Relaxed structures: P63/mmc Co(0001) on F-43m AlP(111)A

9 cells of Co(0001) on 4 of AlP(111)A, with [2-1-10] along [10-1]; the film is strained by +4.4% and +4.4% in the plane and −4.9% along its normal. The learned potential PET-MAD placed the film on the substrate, for up to three pairs of terminations. DFT then relaxed up to 6 Å on each side of the interface, with the rest of the substrate held and the rest of the film rigid, and the same atoms of each slab alone.

The interface (Al28Co54P28), relaxed in r2SCAN+rVV10:
110
Lattice="7.7267 0 0 3.8633 6.6915 0 0 0 44.8" pbc="T T F"
Al 1.93 1.121 6.878
P 9.656 5.578 7.605
P 3.769 2.177 7.776
P 7.816 2.178 7.772
P 5.794 5.691 7.773
Al 5.791 3.353 8.296
Al 11.445 6.61 8.649
Al 9.656 3.514 8.651
Al 7.87 6.61 8.652
P 5.795 3.346 10.764
P 9.659 3.352 10.99
P 7.732 6.689 10.99
P 11.585 6.688 10.989
Al 1.932 1.115 11.713
Al 5.795 1.115 11.713
Al 3.863 4.461 11.713
Al 7.727 4.461 11.713
P 1.932 1.115 14.079
P 5.795 1.115 14.079
P 3.863 4.461 14.079
P 7.727 4.461 14.079
Al 3.863 2.231 14.868
Al 7.727 2.231 14.868
Al 5.795 5.576 14.868
Al 9.658 5.576 14.868
P 3.863 2.231 17.234
P 7.727 2.231 17.234
P 5.795 5.576 17.234
P 9.658 5.576 17.234
Al 0 0 18.022
Al 3.863 0 18.022
Al 1.932 3.346 18.022
Al 5.795 3.346 18.022
P 0 0 20.388
P 3.863 0 20.388
P 1.932 3.346 20.388
P 5.795 3.346 20.388
Al 1.932 1.115 21.177
Al 5.795 1.115 21.177
Al 3.863 4.461 21.177
Al 7.727 4.461 21.177
P 1.95 1.142 23.51
P 5.758 1.142 23.508
P 3.854 4.442 23.511
P 7.716 4.473 23.582
Al 7.717 2.199 24.264
Al 5.747 5.611 24.273
Al 9.686 5.611 24.268
Al 3.854 2.244 24.395
P 7.691 1.837 26.585
P 5.373 5.846 26.584
P 10.007 5.846 26.585
Al 6.002 3.535 26.662
Al 9.382 3.534 26.664
Al 7.691 6.459 26.664
P 3.828 2.279 26.858
Co 1.301 0.826 28.296
Co 6.346 0.828 28.293
Co 3.826 5.196 28.295
Co 7.69 3.061 28.506
Co 6.428 5.242 28.507
Co 8.95 5.24 28.506
Co 3.824 0.862 28.714
Co 2.594 2.994 28.719
Co 5.055 2.995 28.715
Co 7.687 1.504 30.299
Co 5.077 6.024 30.299
Co 10.298 6.025 30.299
Co 2.408 1.467 30.499
Co 5.239 1.468 30.498
Co 6.426 3.788 30.459
Co 8.948 3.789 30.46
Co 3.824 3.922 30.499
Co 7.688 5.971 30.459
Co 1.22 0.786 32.403
Co 3.822 0.822 32.37
Co 6.424 0.786 32.403
Co 2.552 3.02 32.37
Co 5.092 3.021 32.37
Co 7.685 2.999 32.372
Co 3.822 5.292 32.403
Co 6.37 5.278 32.371
Co 9 5.277 32.37
Co 2.535 1.545 34.325
Co 5.111 1.545 34.325
Co 7.687 1.545 34.325
Co 3.823 3.775 34.325
Co 6.399 3.775 34.325
Co 8.974 3.775 34.325
Co 5.111 6.006 34.325
Co 7.687 6.006 34.325
Co 10.262 6.006 34.325
Co 1.248 0.801 36.229
Co 3.823 0.801 36.229
Co 6.399 0.801 36.229
Co 2.535 3.032 36.229
Co 5.111 3.032 36.229
Co 7.687 3.032 36.229
Co 3.823 5.262 36.229
Co 6.399 5.262 36.229
Co 8.974 5.262 36.229
Co 2.535 1.545 38.132
Co 5.111 1.545 38.132
Co 7.687 1.545 38.132
Co 3.823 3.775 38.132
Co 6.399 3.775 38.132
Co 8.974 3.775 38.132
Co 5.111 6.006 38.132
Co 7.687 6.006 38.132
Co 10.262 6.006 38.132

The strained slab of P63/mmc Co(0001) alone (Co54), relaxed in r2SCAN+rVV10:
54
Lattice="7.7267 0 0 3.8633 6.6915 0 0 0 23.04" pbc="T T F"
Co 1.243 0.804 6.7
Co 3.819 0.804 6.7
Co 6.394 0.804 6.7
Co 2.531 3.034 6.7
Co 5.107 3.034 6.7
Co 7.682 3.034 6.7
Co 3.819 5.265 6.7
Co 6.394 5.265 6.7
Co 8.97 5.265 6.7
Co 2.532 1.548 8.562
Co 5.108 1.548 8.562
Co 7.683 1.548 8.562
Co 3.82 3.779 8.562
Co 6.395 3.779 8.562
Co 8.971 3.779 8.562
Co 5.108 6.009 8.562
Co 7.683 6.009 8.562
Co 10.259 6.009 8.562
Co 1.245 0.805 10.557
Co 3.82 0.805 10.557
Co 6.396 0.805 10.557
Co 2.532 3.035 10.557
Co 5.108 3.035 10.557
Co 7.684 3.035 10.557
Co 3.82 5.266 10.557
Co 6.396 5.266 10.557
Co 8.971 5.266 10.557
Co 2.532 1.548 12.472
Co 5.107 1.548 12.472
Co 7.683 1.548 12.472
Co 3.82 3.779 12.472
Co 6.395 3.779 12.472
Co 8.971 3.779 12.472
Co 5.107 6.009 12.472
Co 7.683 6.009 12.472
Co 10.259 6.009 12.472
Co 1.244 0.804 14.376
Co 3.82 0.804 14.376
Co 6.395 0.804 14.376
Co 2.532 3.035 14.376
Co 5.107 3.035 14.376
Co 7.683 3.035 14.376
Co 3.82 5.266 14.376
Co 6.395 5.266 14.376
Co 8.971 5.266 14.376
Co 2.532 1.548 16.279
Co 5.107 1.548 16.279
Co 7.683 1.548 16.279
Co 3.82 3.779 16.279
Co 6.395 3.779 16.279
Co 8.971 3.779 16.279
Co 5.107 6.009 16.279
Co 7.683 6.009 16.279
Co 10.259 6.009 16.279

The interface (Al28Co54P28), relaxed in r2SCAN+rVV10:
110
Lattice="7.7267 0 0 3.8633 6.6915 0 0 0 44.8" pbc="T T F"
P 3.901 2.259 6.554
P 7.685 2.257 6.553
P 5.793 5.533 6.552
Al 0.399 0.234 7.546
Al 3.464 0.234 7.546
Al 1.93 2.893 7.546
Al 5.794 3.351 7.513
P 5.795 3.35 9.891
P 9.658 3.374 9.864
P 7.748 6.683 9.866
P 11.57 6.683 9.863
Al 1.931 1.119 10.659
Al 5.796 1.139 10.652
Al 3.88 4.456 10.653
Al 7.71 4.455 10.652
P 1.932 1.115 13.025
P 5.795 1.115 13.025
P 3.863 4.461 13.025
P 7.727 4.461 13.025
Al 3.863 2.231 13.814
Al 7.727 2.231 13.814
Al 5.795 5.576 13.814
Al 9.658 5.576 13.814
P 3.863 2.231 16.18
P 7.727 2.231 16.18
P 5.795 5.576 16.18
P 9.658 5.576 16.18
Al 0 0 16.968
Al 3.863 0 16.968
Al 1.932 3.346 16.968
Al 5.795 3.346 16.968
P 0 0 19.334
P 3.863 0 19.334
P 1.932 3.346 19.334
P 5.795 3.346 19.334
Al 1.932 1.115 20.123
Al 5.795 1.115 20.123
Al 3.863 4.461 20.123
Al 7.727 4.461 20.123
P 1.93 1.113 22.494
P 5.813 1.178 22.475
P 3.927 4.442 22.475
P 7.764 4.481 22.485
Al 9.747 5.626 23.106
Al 3.849 2.22 23.287
Al 7.753 2.254 23.293
Al 5.829 5.584 23.292
P 9.268 5.347 25.354
P 3.775 2.176 25.639
P 7.605 2.219 25.662
P 5.726 5.472 25.662
Al 5.658 3.264 26.607
Al 9.578 3.263 26.557
Al 7.617 6.657 26.556
Al 0.54 0.309 26.791
P 10.026 5.786 27.317
Co 3.561 2.053 28.588
Co 8.665 2.035 28.736
Co 6.097 6.483 28.736
Co 6.123 1.995 28.779
Co 9.947 4.202 28.761
Co 4.792 4.301 28.778
Co 7.384 4.261 28.761
Co 8.614 6.51 28.76
Co 11.271 6.505 28.897
Co 2.274 1.311 30.573
Co 4.779 1.307 30.626
Co 3.523 3.482 30.626
Co 6.1 3.52 30.634
Co 7.413 1.326 30.7
Co 8.658 3.515 30.657
Co 7.375 5.737 30.657
Co 9.936 5.734 30.701
Co 4.857 5.753 30.7
Co 3.532 2.037 32.641
Co 6.099 2.037 32.627
Co 8.701 2.028 32.635
Co 4.816 4.26 32.627
Co 7.393 4.266 32.629
Co 9.982 4.262 32.621
Co 6.109 6.518 32.635
Co 8.684 6.51 32.621
Co 11.258 6.497 32.628
Co 2.242 1.292 34.563
Co 4.818 1.292 34.563
Co 7.394 1.292 34.563
Co 3.53 3.523 34.563
Co 6.106 3.523 34.563
Co 8.681 3.523 34.563
Co 4.818 5.753 34.563
Co 7.394 5.753 34.563
Co 9.969 5.753 34.563
Co 3.53 2.036 36.467
Co 6.106 2.036 36.467
Co 8.681 2.036 36.467
Co 4.818 4.266 36.467
Co 7.394 4.266 36.467
Co 9.969 4.266 36.467
Co 6.106 6.497 36.467
Co 8.681 6.497 36.467
Co 11.257 6.497 36.467
Co 2.242 1.292 38.371
Co 4.818 1.292 38.371
Co 7.394 1.292 38.371
Co 3.53 3.523 38.371
Co 6.106 3.523 38.371
Co 8.681 3.523 38.371
Co 4.818 5.753 38.371
Co 7.394 5.753 38.371
Co 9.969 5.753 38.371
